Relaxed surfaces of Ba4Nb14O23 (Cmmm)

Miller indices refer to the conventional cell with roughly a = 12.5 Å, b = 20.8 Å, c = 4.1 Å. A slab's termination, or an adsorbate's site, needn't be the most stable one. Unless it was free, the lattice is the bulk crystal's, which may come from another functional.

A (010) slab (Ba4Nb14O23), relaxed in r2SCAN with the first 7 atoms held:
41
Lattice="4.1536 0 0 0 12.4712 0 0 0 24.2551" pbc="T T F"
Ba 0 2.11 12.108
O 0 6.236 12.144
Ba 0 10.361 12.108
O 2.077 0 12.241
O 2.077 4.117 12.157
Nb 2.077 6.236 12.169
O 2.077 8.354 12.157
O 0 1.97 7.545
O 0 10.501 7.545
O 0 6.236 7.94
Nb 2.077 1.981 7.997
O 2.077 4.143 8.005
Nb 2.077 6.236 8.029
O 2.077 8.328 8.005
Nb 2.077 10.49 7.997
Nb 0 0 8.079
Nb 2.077 0 9.937
O 2.077 2.105 9.985
Nb 2.077 4.284 10.028
Nb 0 6.236 9.987
Nb 2.077 8.187 10.028
O 2.077 10.366 9.985
O 0 0 10.117
O 0 4.155 10.163
O 0 8.316 10.163
O 0 0 14.248
O 0 4.104 14.21
O 0 8.367 14.21
Nb 2.077 0 14.26
O 2.077 2.019 14.264
Nb 2.077 4.239 14.271
Nb 0 6.236 14.288
Nb 2.077 8.232 14.271
O 2.077 10.452 14.264
O 2.077 0 16.195
Ba 0 2.204 16.153
Nb 2.077 6.236 16.239
Ba 0 10.268 16.153
O 2.077 4.102 16.289
O 2.077 8.369 16.289
O 0 6.236 16.368
